Relaxed crystal structures

InAlSb2 (P3m1), relaxed in r2SCAN+rVV10:
{"group": "P3m1", "cell": {"a": 4.464, "c": 7.37}, "sites": [["In", "1b", "1/3", "2/3", 0], ["Sb", "1b", "1/3", "2/3", 0.3832], ["Al", "1c", "2/3", "1/3", 0.4957], ["Sb", "1c", "2/3", "1/3", 0.8578]]}

YInP2 (P3m1), relaxed in r2SCAN+rVV10:
{"group": "P3m1", "cell": {"a": 4.096, "c": 6.792}, "sites": [["P", "1c", "2/3", "1/3", 0], ["In", "1b", "1/3", "2/3", 0.1714], ["P", "1b", "1/3", "2/3", 0.5313], ["Y", "1a", 0, 0, 0.7247]]}

CaInSbTe (P3m1), relaxed in r2SCAN+rVV10:
{"group": "P3m1", "cell": {"a": 4.553, "c": 7.559}, "sites": [["Sb", "1c", "2/3", "1/3", 0], ["In", "1b", "1/3", "2/3", 0.1507], ["Te", "1b", "1/3", "2/3", 0.516], ["Ca", "1a", 0, 0, 0.7192]]}

MgInSbTe (P3m1), relaxed in r2SCAN+rVV10:
{"group": "P3m1", "cell": {"a": 4.433, "c": 7.318}, "sites": [["Sb", "1c", "2/3", "1/3", 0], ["In", "1b", "1/3", "2/3", 0.1644], ["Te", "1b", "1/3", "2/3", 0.5489], ["Mg", "1a", 0, 0, 0.7103]]}

In2S (P-3m1), relaxed in r2SCAN+rVV10:
{"group": "P-3m1", "cell": {"a": 3.955, "c": 5.483}, "sites": [["S", "1a", 0, 0, 0], ["In", "2d", "1/3", "2/3", 0.3028]]}
